Relaxed structures from a DFT study of S on Ru's site at the coherent twin boundary on (10-12) in Ru (P63/mmc)

They can include metastable forms and reference structures, such as a clean host or a free molecule. Learned potentials proposed many of the starting structures, and made any amorphous part.

A guest at one site (Ru263S), relaxed in r2SCAN:
264
Lattice="8.1128 -6.3332 0 8.1128 6.3332 0 0 0 34.8499" pbc="T T T"
Ru 2.707 -0.421 0.461
Ru 5.41 -0.421 0.463
Ru 8.113 -0.421 0.463
Ru 10.816 -0.421 0.463
Ru 13.519 -0.421 0.461
Ru 8.113 5.917 0.468
Ru 5.41 -4.17 0.981
Ru 8.113 -4.173 0.982
Ru 10.816 -4.17 0.981
Ru 5.408 2.161 0.978
Ru 8.113 2.165 0.983
Ru 10.818 2.161 0.978
Ru 4.063 -2.164 2.017
Ru 6.764 -2.165 2.022
Ru 9.463 -2.165 2.022
Ru 12.163 -2.164 2.017
Ru 6.759 4.17 2.013
Ru 9.467 4.17 2.013
Ru 1.352 0.43 2.564
Ru 4.061 0.43 2.562
Ru 6.76 0.427 2.56
Ru 9.466 0.427 2.56
Ru 12.165 0.43 2.562
Ru 14.874 0.43 2.564
Ru 5.411 -3.893 3.614
Ru 8.113 -3.894 3.63
Ru 10.815 -3.893 3.614
Ru 8.113 2.442 3.608
Ru 5.405 2.453 3.614
Ru 10.821 2.453 3.614
Ru 2.706 -1.292 4.106
Ru 5.423 -1.31 4.13
Ru 8.113 -1.299 4.119
Ru 10.803 -1.31 4.13
Ru 13.52 -1.292 4.106
Ru 8.113 5.027 4.113
Ru 1.348 0.645 5.189
Ru 14.878 0.645 5.189
Ru 4.063 0.697 5.186
Ru 6.765 0.69 5.198
Ru 9.461 0.69 5.198
Ru 12.163 0.697 5.186
Ru 4.062 -3.052 5.705
Ru 6.761 -3.074 5.733
Ru 9.465 -3.074 5.733
Ru 12.164 -3.052 5.705
Ru 6.76 3.267 5.694
Ru 9.466 3.267 5.694
Ru 2.706 -1.06 6.685
Ru 5.409 -1.056 6.698
Ru 10.817 -1.056 6.698
Ru 13.52 -1.06 6.685
Ru 8.113 -1.032 6.7
Ru 8.113 5.228 6.675
Ru 2.782 1.697 7.343
Ru 5.386 1.714 7.337
Ru 8.113 1.73 7.345
Ru 10.84 1.714 7.337
Ru 13.444 1.697 7.343
S 8.113 -4.082 7.585
Ru 4.075 -0.155 8.633
Ru 12.151 -0.155 8.633
Ru 1.321 -0.093 8.575
Ru 6.755 -0.11 8.638
Ru 9.471 -0.11 8.638
Ru 14.905 -0.093 8.575
Ru 4.041 -2.734 8.657
Ru 6.695 -2.673 8.719
Ru 9.531 -2.673 8.719
Ru 12.185 -2.734 8.657
Ru 6.765 3.629 8.662
Ru 9.461 3.629 8.662
Ru 8.113 -4.644 10.007
Ru 2.712 1.696 9.966
Ru 5.409 1.714 9.964
Ru 8.113 1.723 9.954
Ru 10.817 1.714 9.964
Ru 13.514 1.696 9.966
Ru 2.681 -0.986 10.56
Ru 5.408 -0.986 10.604
Ru 8.113 -0.993 10.591
Ru 10.818 -0.986 10.604
Ru 13.545 -0.986 10.56
Ru 8.113 5.359 10.558
Ru 6.765 3.345 11.547
Ru 9.461 3.345 11.547
Ru 4.052 -2.988 11.554
Ru 6.755 -2.988 11.558
Ru 9.471 -2.988 11.558
Ru 12.174 -2.988 11.554
Ru 1.354 0.755 12.099
Ru 4.053 0.76 12.091
Ru 6.762 0.757 12.098
Ru 9.464 0.757 12.098
Ru 12.173 0.76 12.091
Ru 14.872 0.755 12.099
Ru 2.704 -1.234 13.156
Ru 5.408 -1.236 13.172
Ru 8.113 -1.24 13.169
Ru 10.819 -1.236 13.172
Ru 13.522 -1.234 13.156
Ru 8.113 5.09 13.163
Ru 5.408 -3.825 13.665
Ru 8.113 -3.829 13.669
Ru 10.818 -3.825 13.665
Ru 5.41 2.508 13.661
Ru 8.113 2.511 13.658
Ru 10.816 2.508 13.661
Ru 1.353 0.486 14.723
Ru 4.056 0.487 14.722
Ru 6.761 0.486 14.722
Ru 9.465 0.486 14.722
Ru 12.17 0.487 14.722
Ru 14.873 0.486 14.723
Ru 4.054 -2.109 15.26
Ru 6.762 -2.109 15.262
Ru 9.464 -2.109 15.262
Ru 12.172 -2.109 15.26
Ru 6.761 4.226 15.258
Ru 9.465 4.226 15.258
Ru 5.409 -4.118 16.299
Ru 8.113 -4.119 16.3
Ru 10.817 -4.118 16.299
Ru 5.409 2.216 16.296
Ru 8.113 2.213 16.301
Ru 10.817 2.216 16.296
Ru 2.704 -0.37 16.817
Ru 5.408 -0.371 16.818
Ru 8.113 -0.368 16.816
Ru 10.818 -0.371 16.818
Ru 13.522 -0.37 16.817
Ru 8.113 5.961 16.819
Ru 4.056 -2.393 17.885
Ru 6.761 -2.392 17.885
Ru 9.465 -2.392 17.885
Ru 12.17 -2.393 17.885
Ru 6.761 3.941 17.883
Ru 9.465 3.941 17.883
Ru 6.761 -4.978 18.404
Ru 9.465 -4.978 18.404
Ru 4.057 1.355 18.403
Ru 6.76 1.355 18.403
Ru 9.466 1.355 18.403
Ru 12.169 1.355 18.403
Ru 2.705 -0.656 19.442
Ru 5.409 -0.655 19.442
Ru 8.113 -0.656 19.443
Ru 10.817 -0.655 19.442
Ru 13.521 -0.656 19.442
Ru 8.113 5.677 19.442
Ru 5.409 -3.25 19.982
Ru 10.817 -3.25 19.982
Ru 8.113 -3.25 19.982
Ru 5.409 3.084 19.981
Ru 8.113 3.083 19.982
Ru 10.818 3.084 19.981
Ru 6.761 -5.27 21.04
Ru 9.465 -5.27 21.04
Ru 4.056 1.063 21.04
Ru 6.761 1.063 21.039
Ru 9.465 1.063 21.039
Ru 12.17 1.063 21.04
Ru 4.057 -1.527 21.535
Ru 6.761 -1.528 21.535
Ru 9.465 -1.528 21.535
Ru 12.169 -1.527 21.535
Ru 6.761 4.805 21.535
Ru 9.465 4.805 21.535
Ru 5.409 -3.519 22.613
Ru 8.113 -3.52 22.614
Ru 10.817 -3.519 22.613
Ru 5.409 2.814 22.613
Ru 8.113 2.814 22.613
Ru 10.817 2.814 22.613
Ru 8.113 -6.102 23.142
Ru 2.704 0.231 23.143
Ru 5.409 0.231 23.141
Ru 8.113 0.23 23.143
Ru 10.817 0.231 23.141
Ru 13.522 0.231 23.143
Ru 4.056 -1.767 24.115
Ru 6.76 -1.767 24.114
Ru 9.466 -1.767 24.114
Ru 12.17 -1.767 24.115
Ru 6.761 4.566 24.115
Ru 9.465 4.566 24.115
Ru 6.761 -4.504 24.757
Ru 9.465 -4.504 24.757
Ru 4.057 1.829 24.757
Ru 6.761 1.829 24.756
Ru 9.465 1.829 24.756
Ru 12.169 1.829 24.757
Ru 5.409 -2.654 26.062
Ru 8.113 -2.654 26.062
Ru 10.817 -2.654 26.062
Ru 2.705 -0.065 26.064
Ru 5.409 -0.065 26.067
Ru 8.113 -0.065 26.064
Ru 10.817 -0.065 26.067
Ru 13.521 -0.065 26.064
Ru 5.409 3.679 26.062
Ru 8.113 3.679 26.063
Ru 10.817 3.679 26.062
Ru 8.113 6.268 26.068
Ru 6.761 -4.509 27.376
Ru 9.465 -4.509 27.376
Ru 4.056 1.823 27.376
Ru 6.761 1.824 27.376
Ru 9.465 1.824 27.376
Ru 12.17 1.823 27.376
Ru 4.056 -1.788 28.016
Ru 6.761 -1.789 28.017
Ru 9.465 -1.789 28.017
Ru 12.17 -1.788 28.016
Ru 6.761 4.546 28.017
Ru 9.465 4.546 28.017
Ru 8.113 -6.124 28.983
Ru 2.704 0.21 28.983
Ru 5.409 0.209 28.981
Ru 8.113 0.209 28.983
Ru 10.818 0.209 28.981
Ru 13.522 0.21 28.983
Ru 5.409 -3.544 29.516
Ru 8.113 -3.544 29.516
Ru 10.817 -3.544 29.516
Ru 5.409 2.789 29.517
Ru 8.113 2.788 29.515
Ru 10.817 2.789 29.517
Ru 4.057 -1.556 30.596
Ru 6.761 -1.557 30.596
Ru 9.465 -1.557 30.596
Ru 12.169 -1.556 30.596
Ru 6.761 4.777 30.595
Ru 9.465 4.777 30.595
Ru 1.353 1.031 31.09
Ru 4.057 1.031 31.089
Ru 6.761 1.031 31.089
Ru 9.465 1.031 31.089
Ru 12.169 1.031 31.089
Ru 14.873 1.031 31.09
Ru 5.408 -3.284 32.149
Ru 8.113 -3.284 32.147
Ru 10.818 -3.284 32.149
Ru 5.408 3.048 32.146
Ru 8.113 3.049 32.148
Ru 10.818 3.048 32.146
Ru 2.704 -0.693 32.688
Ru 5.41 -0.694 32.689
Ru 8.113 -0.69 32.691
Ru 10.816 -0.694 32.689
Ru 13.522 -0.693 32.688
Ru 8.113 5.639 32.689
Ru 6.762 -5.02 33.726
Ru 9.464 -5.02 33.726
Ru 4.057 1.312 33.725
Ru 6.761 1.312 33.724
Ru 9.465 1.312 33.724
Ru 12.169 1.312 33.725
Ru 4.057 -2.439 34.245
Ru 6.761 -2.439 34.247
Ru 9.465 -2.439 34.247
Ru 12.169 -2.439 34.245
Ru 6.761 3.895 34.244
Ru 9.465 3.895 34.244

A guest at one site (Ru263S), relaxed in r2SCAN:
264
Lattice="8.1128 -6.3332 0 8.1128 6.3332 0 0 0 34.8499" pbc="T T T"
Ru 2.697 -0.403 0.469
Ru 5.405 -0.393 0.456
Ru 8.113 -0.386 0.465
Ru 10.821 -0.393 0.456
Ru 13.529 -0.403 0.469
Ru 8.113 5.912 0.452
S 8.113 -3.733 0.713
Ru 5.358 -4.173 0.997
Ru 10.868 -4.173 0.997
Ru 5.384 2.19 0.975
Ru 8.113 2.183 0.981
Ru 10.842 2.19 0.975
Ru 4.057 -2.139 2.02
Ru 6.754 -2.147 2.021
Ru 9.472 -2.147 2.021
Ru 12.169 -2.139 2.02
Ru 6.764 4.178 2.02
Ru 9.462 4.178 2.02
Ru 1.362 0.429 2.578
Ru 4.059 0.448 2.566
Ru 12.167 0.448 2.566
Ru 14.864 0.429 2.578
Ru 6.763 0.456 2.56
Ru 9.463 0.456 2.56
Ru 5.418 -3.873 3.621
Ru 8.113 -3.862 3.647
Ru 10.808 -3.873 3.621
Ru 5.406 2.475 3.621
Ru 8.113 2.458 3.614
Ru 10.82 2.475 3.621
Ru 2.692 -1.259 4.097
Ru 5.407 -1.281 4.117
Ru 8.113 -1.287 4.099
Ru 10.819 -1.281 4.117
Ru 13.534 -1.259 4.097
Ru 8.113 5.051 4.117
Ru 1.351 0.713 5.203
Ru 4.057 0.715 5.197
Ru 6.759 0.709 5.19
Ru 9.467 0.709 5.19
Ru 12.169 0.715 5.197
Ru 14.875 0.713 5.203
Ru 4.059 -3.039 5.721
Ru 6.76 -3.036 5.725
Ru 9.466 -3.036 5.725
Ru 12.167 -3.039 5.721
Ru 6.764 3.292 5.723
Ru 9.462 3.292 5.723
Ru 2.705 -1.047 6.689
Ru 5.41 -1.045 6.687
Ru 8.113 -1.038 6.691
Ru 10.816 -1.045 6.687
Ru 13.521 -1.047 6.689
Ru 8.113 5.289 6.697
Ru 8.113 -4.641 7.335
Ru 2.705 1.69 7.335
Ru 5.409 1.698 7.336
Ru 8.113 1.683 7.323
Ru 10.817 1.698 7.336
Ru 13.521 1.69 7.335
Ru 4.056 -2.752 8.643
Ru 6.761 -2.751 8.65
Ru 9.465 -2.751 8.65
Ru 12.17 -2.752 8.643
Ru 1.351 -0.162 8.64
Ru 4.06 -0.163 8.638
Ru 6.754 -0.162 8.638
Ru 9.472 -0.162 8.638
Ru 12.166 -0.163 8.638
Ru 14.875 -0.162 8.64
Ru 6.761 3.582 8.649
Ru 9.465 3.582 8.649
Ru 8.113 -4.643 9.955
Ru 2.704 1.688 9.953
Ru 5.408 1.691 9.951
Ru 8.113 1.683 9.955
Ru 10.818 1.691 9.951
Ru 13.522 1.688 9.953
Ru 2.705 -1.037 10.589
Ru 5.409 -1.036 10.592
Ru 8.113 -1.032 10.588
Ru 10.817 -1.036 10.592
Ru 13.521 -1.037 10.589
Ru 8.113 5.298 10.593
Ru 4.057 -3.034 11.56
Ru 6.761 -3.033 11.558
Ru 9.465 -3.033 11.558
Ru 12.169 -3.034 11.56
Ru 6.761 3.3 11.558
Ru 9.465 3.3 11.558
Ru 1.353 0.718 12.093
Ru 4.057 0.719 12.092
Ru 6.761 0.719 12.092
Ru 9.465 0.719 12.092
Ru 12.169 0.719 12.092
Ru 14.873 0.718 12.093
Ru 2.705 -1.272 13.169
Ru 5.409 -1.271 13.17
Ru 8.113 -1.272 13.17
Ru 10.817 -1.271 13.17
Ru 13.521 -1.272 13.169
Ru 8.113 5.061 13.17
Ru 5.409 -3.861 13.665
Ru 8.113 -3.86 13.663
Ru 10.817 -3.861 13.665
Ru 5.409 2.473 13.664
Ru 8.113 2.473 13.664
Ru 10.817 2.473 13.664
Ru 1.352 0.455 14.721
Ru 4.057 0.454 14.722
Ru 6.761 0.455 14.721
Ru 9.465 0.455 14.721
Ru 12.169 0.454 14.722
Ru 14.874 0.455 14.721
Ru 4.057 -2.138 15.262
Ru 6.761 -2.138 15.262
Ru 9.465 -2.138 15.262
Ru 12.169 -2.138 15.262
Ru 6.761 4.195 15.262
Ru 9.465 4.195 15.262
Ru 5.409 -4.145 16.299
Ru 8.113 -4.146 16.299
Ru 10.817 -4.145 16.299
Ru 5.409 2.187 16.299
Ru 8.113 2.187 16.299
Ru 10.817 2.187 16.299
Ru 2.704 -0.397 16.818
Ru 5.409 -0.396 16.818
Ru 8.113 -0.397 16.818
Ru 10.817 -0.396 16.818
Ru 13.522 -0.397 16.818
Ru 8.113 5.937 16.818
Ru 4.056 -2.416 17.885
Ru 6.761 -2.416 17.884
Ru 9.465 -2.416 17.884
Ru 12.17 -2.416 17.885
Ru 6.761 3.917 17.884
Ru 9.465 3.917 17.884
Ru 6.761 -5 18.404
Ru 9.465 -5 18.404
Ru 4.057 1.333 18.404
Ru 6.761 1.333 18.404
Ru 9.465 1.333 18.404
Ru 12.169 1.333 18.404
Ru 2.705 -0.675 19.441
Ru 5.409 -0.675 19.441
Ru 8.113 -0.675 19.441
Ru 10.817 -0.675 19.441
Ru 13.521 -0.675 19.441
Ru 8.113 5.658 19.441
Ru 5.409 -3.268 19.981
Ru 8.113 -3.268 19.982
Ru 10.817 -3.268 19.981
Ru 5.409 3.065 19.981
Ru 8.113 3.066 19.981
Ru 10.817 3.065 19.981
Ru 1.352 1.048 21.039
Ru 4.057 1.048 21.039
Ru 6.761 1.048 21.038
Ru 9.465 1.048 21.038
Ru 12.169 1.048 21.039
Ru 14.874 1.048 21.039
Ru 4.057 -1.541 21.533
Ru 6.761 -1.542 21.533
Ru 9.465 -1.542 21.533
Ru 12.17 -1.541 21.533
Ru 6.761 4.792 21.533
Ru 9.465 4.792 21.533
Ru 5.409 -3.531 22.612
Ru 8.113 -3.531 22.611
Ru 10.817 -3.531 22.612
Ru 5.408 2.802 22.611
Ru 8.113 2.802 22.612
Ru 10.818 2.802 22.611
Ru 8.113 -6.113 23.145
Ru 2.705 0.221 23.143
Ru 5.409 0.221 23.143
Ru 8.113 0.221 23.142
Ru 10.817 0.221 23.143
Ru 13.521 0.221 23.143
Ru 4.057 -1.776 24.112
Ru 6.76 -1.777 24.111
Ru 9.466 -1.777 24.111
Ru 12.169 -1.776 24.112
Ru 6.76 4.556 24.112
Ru 9.466 4.556 24.112
Ru 6.76 -4.505 24.752
Ru 9.466 -4.505 24.752
Ru 4.057 1.828 24.753
Ru 6.761 1.829 24.751
Ru 9.465 1.829 24.751
Ru 12.169 1.828 24.753
Ru 5.409 -2.653 26.062
Ru 8.113 -2.652 26.061
Ru 10.817 -2.653 26.062
Ru 2.704 -0.062 26.065
Ru 5.409 -0.064 26.059
Ru 8.113 -0.059 26.071
Ru 10.817 -0.064 26.059
Ru 13.522 -0.062 26.065
Ru 5.41 3.682 26.064
Ru 8.113 3.682 26.062
Ru 10.816 3.682 26.064
Ru 8.113 6.27 26.057
Ru 6.762 -4.505 27.372
Ru 9.464 -4.505 27.372
Ru 4.057 1.83 27.372
Ru 6.761 1.827 27.367
Ru 9.465 1.827 27.367
Ru 12.169 1.83 27.372
Ru 4.056 -1.777 28.012
Ru 6.762 -1.776 28.011
Ru 9.464 -1.776 28.011
Ru 12.17 -1.777 28.012
Ru 6.762 4.557 28.014
Ru 9.464 4.557 28.014
Ru 8.113 -6.105 28.993
Ru 2.705 0.222 28.977
Ru 5.409 0.222 28.981
Ru 8.113 0.224 28.977
Ru 10.817 0.222 28.981
Ru 13.521 0.222 28.977
Ru 5.408 -3.527 29.509
Ru 8.113 -3.53 29.511
Ru 10.818 -3.527 29.509
Ru 5.41 2.803 29.51
Ru 8.113 2.814 29.52
Ru 10.816 2.803 29.51
Ru 4.055 -1.542 30.589
Ru 6.76 -1.537 30.588
Ru 9.466 -1.537 30.588
Ru 12.171 -1.542 30.589
Ru 6.761 4.794 30.596
Ru 9.465 4.794 30.596
Ru 1.353 1.048 31.086
Ru 4.057 1.048 31.085
Ru 6.76 1.05 31.082
Ru 9.466 1.05 31.082
Ru 12.169 1.048 31.085
Ru 14.873 1.048 31.086
Ru 5.403 -3.263 32.133
Ru 8.113 -3.276 32.129
Ru 10.823 -3.263 32.133
Ru 8.113 3.066 32.142
Ru 5.409 3.074 32.151
Ru 10.817 3.074 32.151
Ru 2.705 -0.67 32.686
Ru 5.403 -0.663 32.676
Ru 8.113 -0.668 32.677
Ru 10.823 -0.663 32.676
Ru 13.521 -0.67 32.686
Ru 8.113 5.668 32.702
Ru 6.765 -5.013 33.732
Ru 9.461 -5.013 33.732
Ru 4.058 1.335 33.719
Ru 6.761 1.335 33.722
Ru 9.465 1.335 33.722
Ru 12.168 1.335 33.719
Ru 4.058 -2.415 34.243
Ru 6.739 -2.381 34.205
Ru 9.487 -2.381 34.205
Ru 12.168 -2.415 34.243
Ru 6.766 3.915 34.242
Ru 9.46 3.915 34.242

A guest at one site (Ru263S), relaxed in r2SCAN:
264
Lattice="8.1128 -6.3332 0 8.1128 6.3332 0 0 0 34.8499" pbc="T T T"
Ru 5.372 -0.406 0.446
Ru 2.736 -0.396 0.459
Ru 10.847 -0.403 0.453
Ru 13.511 -0.398 0.461
Ru 8.112 5.94 0.461
S 8.383 -0.054 0.629
Ru 5.402 -4.153 0.974
Ru 8.109 -4.142 0.976
Ru 10.822 -4.149 0.976
Ru 5.405 2.183 0.976
Ru 8.111 2.238 0.971
Ru 10.822 2.196 0.982
Ru 6.746 -2.169 2.027
Ru 9.473 -2.177 2.042
Ru 4.057 -2.135 2.02
Ru 12.167 -2.138 2.017
Ru 6.754 4.21 2.028
Ru 9.47 4.209 2.027
Ru 6.762 0.453 2.549
Ru 1.354 0.458 2.551
Ru 4.061 0.46 2.564
Ru 9.51 0.468 2.6
Ru 12.179 0.462 2.566
Ru 14.879 0.456 2.556
Ru 8.115 -3.862 3.62
Ru 5.43 -3.837 3.601
Ru 10.808 -3.841 3.601
Ru 5.418 2.473 3.612
Ru 8.115 2.474 3.617
Ru 10.826 2.489 3.626
Ru 2.707 -1.262 4.112
Ru 5.411 -1.261 4.108
Ru 8.111 -1.271 4.104
Ru 10.822 -1.262 4.115
Ru 13.522 -1.27 4.112
Ru 8.115 5.07 4.112
Ru 1.359 0.723 5.19
Ru 4.06 0.723 5.191
Ru 6.766 0.723 5.181
Ru 9.47 0.726 5.21
Ru 12.174 0.726 5.195
Ru 14.872 0.722 5.193
Ru 4.066 -3.028 5.723
Ru 6.766 -3.026 5.727
Ru 9.468 -3.026 5.727
Ru 12.174 -3.033 5.719
Ru 6.762 3.305 5.724
Ru 9.471 3.306 5.726
Ru 2.709 -1.031 6.689
Ru 5.412 -1.032 6.691
Ru 8.113 -1.026 6.686
Ru 10.824 -1.034 6.693
Ru 13.524 -1.033 6.689
Ru 8.117 5.3 6.686
Ru 8.116 -4.635 7.329
Ru 2.706 1.699 7.333
Ru 5.411 1.697 7.33
Ru 8.113 1.696 7.329
Ru 10.823 1.699 7.333
Ru 13.525 1.699 7.333
Ru 4.061 -2.744 8.644
Ru 6.763 -2.746 8.643
Ru 9.469 -2.746 8.64
Ru 12.171 -2.747 8.643
Ru 1.357 -0.157 8.639
Ru 4.058 -0.156 8.64
Ru 6.766 -0.157 8.641
Ru 9.464 -0.157 8.64
Ru 12.175 -0.157 8.641
Ru 14.875 -0.156 8.64
Ru 6.763 3.589 8.638
Ru 9.468 3.589 8.645
Ru 8.116 -4.641 9.95
Ru 5.411 1.695 9.949
Ru 8.115 1.697 9.948
Ru 10.821 1.695 9.949
Ru 2.707 1.695 9.952
Ru 13.524 1.695 9.952
Ru 2.707 -1.034 10.591
Ru 5.411 -1.034 10.59
Ru 8.115 -1.035 10.592
Ru 10.819 -1.034 10.59
Ru 13.524 -1.035 10.591
Ru 8.115 5.3 10.589
Ru 4.058 -3.032 11.56
Ru 6.763 -3.032 11.56
Ru 9.467 -3.033 11.56
Ru 12.172 -3.032 11.559
Ru 6.764 3.301 11.56
Ru 9.467 3.301 11.559
Ru 1.354 0.72 12.091
Ru 4.059 0.72 12.091
Ru 6.763 0.72 12.091
Ru 9.467 0.719 12.091
Ru 12.171 0.719 12.091
Ru 14.876 0.72 12.091
Ru 2.706 -1.27 13.169
Ru 5.411 -1.27 13.169
Ru 8.115 -1.27 13.17
Ru 10.819 -1.271 13.169
Ru 13.523 -1.27 13.17
Ru 8.115 5.062 13.169
Ru 5.41 -3.86 13.664
Ru 8.115 -3.859 13.664
Ru 10.819 -3.86 13.664
Ru 5.41 2.473 13.664
Ru 8.115 2.473 13.664
Ru 10.819 2.473 13.664
Ru 1.354 0.455 14.721
Ru 4.058 0.455 14.721
Ru 6.762 0.455 14.721
Ru 9.467 0.455 14.721
Ru 12.171 0.455 14.721
Ru 14.875 0.455 14.721
Ru 4.058 -2.139 15.262
Ru 6.762 -2.138 15.262
Ru 9.466 -2.138 15.262
Ru 12.171 -2.138 15.262
Ru 6.762 4.195 15.262
Ru 9.466 4.195 15.262
Ru 5.41 -4.147 16.299
Ru 8.114 -4.147 16.299
Ru 10.818 -4.147 16.299
Ru 5.41 2.186 16.299
Ru 8.114 2.186 16.299
Ru 10.818 2.186 16.299
Ru 2.705 -0.398 16.818
Ru 5.41 -0.398 16.818
Ru 8.114 -0.398 16.818
Ru 10.818 -0.398 16.818
Ru 13.522 -0.398 16.818
Ru 8.114 5.935 16.818
Ru 4.057 -2.418 17.885
Ru 6.761 -2.418 17.885
Ru 9.466 -2.418 17.885
Ru 12.17 -2.418 17.885
Ru 6.761 3.915 17.885
Ru 9.466 3.915 17.885
Ru 6.761 -5.002 18.404
Ru 9.466 -5.002 18.404
Ru 4.057 1.331 18.404
Ru 6.761 1.331 18.404
Ru 9.466 1.331 18.404
Ru 12.17 1.331 18.404
Ru 2.705 -0.678 19.441
Ru 5.409 -0.678 19.441
Ru 8.113 -0.677 19.441
Ru 10.817 -0.678 19.441
Ru 13.522 -0.678 19.441
Ru 8.113 5.656 19.441
Ru 5.409 -3.271 19.981
Ru 8.113 -3.271 19.982
Ru 10.817 -3.271 19.982
Ru 5.409 3.062 19.981
Ru 8.113 3.062 19.981
Ru 10.817 3.062 19.981
Ru 1.352 1.044 21.039
Ru 4.056 1.044 21.039
Ru 6.76 1.044 21.039
Ru 9.465 1.044 21.039
Ru 12.169 1.043 21.039
Ru 14.874 1.044 21.039
Ru 4.056 -1.546 21.533
Ru 6.761 -1.545 21.534
Ru 9.465 -1.545 21.534
Ru 12.169 -1.546 21.533
Ru 6.76 4.788 21.534
Ru 9.465 4.788 21.534
Ru 5.408 -3.536 22.612
Ru 8.112 -3.535 22.611
Ru 10.817 -3.536 22.613
Ru 5.408 2.797 22.612
Ru 8.112 2.798 22.612
Ru 10.817 2.797 22.612
Ru 8.112 -6.118 23.145
Ru 2.704 0.216 23.143
Ru 5.408 0.216 23.143
Ru 8.112 0.216 23.143
Ru 10.817 0.216 23.143
Ru 13.521 0.216 23.142
Ru 4.057 -1.783 24.112
Ru 6.76 -1.781 24.113
Ru 9.464 -1.781 24.112
Ru 12.168 -1.783 24.113
Ru 6.76 4.551 24.112
Ru 9.464 4.551 24.112
Ru 6.758 -4.512 24.753
Ru 9.466 -4.512 24.754
Ru 4.055 1.822 24.753
Ru 6.759 1.821 24.753
Ru 9.464 1.822 24.752
Ru 12.169 1.821 24.754
Ru 5.408 -2.659 26.064
Ru 8.112 -2.66 26.062
Ru 10.814 -2.659 26.063
Ru 2.703 -0.068 26.068
Ru 5.408 -0.07 26.062
Ru 8.112 -0.069 26.061
Ru 10.815 -0.07 26.061
Ru 13.52 -0.068 26.068
Ru 5.408 3.675 26.062
Ru 8.111 3.675 26.063
Ru 10.817 3.674 26.062
Ru 8.111 6.262 26.053
Ru 6.76 -4.517 27.369
Ru 9.463 -4.517 27.368
Ru 4.054 1.823 27.374
Ru 6.759 1.82 27.371
Ru 9.464 1.821 27.372
Ru 12.168 1.821 27.374
Ru 4.055 -1.786 28.015
Ru 6.76 -1.784 28.013
Ru 9.462 -1.784 28.013
Ru 12.168 -1.787 28.015
Ru 6.759 4.55 28.011
Ru 9.464 4.548 28.011
Ru 8.111 -6.114 28.991
Ru 2.7 0.212 28.974
Ru 5.406 0.215 28.978
Ru 8.111 0.215 28.979
Ru 10.816 0.215 28.98
Ru 13.52 0.211 28.975
Ru 5.408 -3.532 29.521
Ru 8.11 -3.539 29.511
Ru 10.813 -3.532 29.522
Ru 5.405 2.797 29.514
Ru 8.111 2.797 29.513
Ru 10.815 2.796 29.515
Ru 9.46 -1.551 30.593
Ru 4.054 -1.549 30.594
Ru 6.762 -1.548 30.595
Ru 12.164 -1.549 30.593
Ru 6.758 4.786 30.588
Ru 9.462 4.785 30.588
Ru 1.351 1.041 31.086
Ru 4.053 1.037 31.081
Ru 6.759 1.042 31.076
Ru 9.464 1.042 31.08
Ru 12.168 1.037 31.083
Ru 14.871 1.041 31.084
Ru 5.405 -3.275 32.141
Ru 10.817 -3.273 32.141
Ru 8.109 3.059 32.145
Ru 10.809 3.053 32.147
Ru 8.108 -3.266 32.155
Ru 5.421 3.048 32.153
Ru 2.701 -0.683 32.676
Ru 5.41 -0.684 32.688
Ru 8.098 -0.704 32.677
Ru 10.806 -0.687 32.684
Ru 13.517 -0.681 32.678
Ru 8.111 5.66 32.689
Ru 6.76 -5.008 33.721
Ru 9.459 -5.004 33.726
Ru 4.047 1.329 33.721
Ru 6.72 1.35 33.695
Ru 9.477 1.342 33.705
Ru 12.169 1.328 33.72
Ru 4.051 -2.426 34.237
Ru 6.755 -2.436 34.219
Ru 9.452 -2.44 34.223
Ru 12.172 -2.419 34.24
Ru 6.762 3.924 34.246
Ru 9.466 3.927 34.243
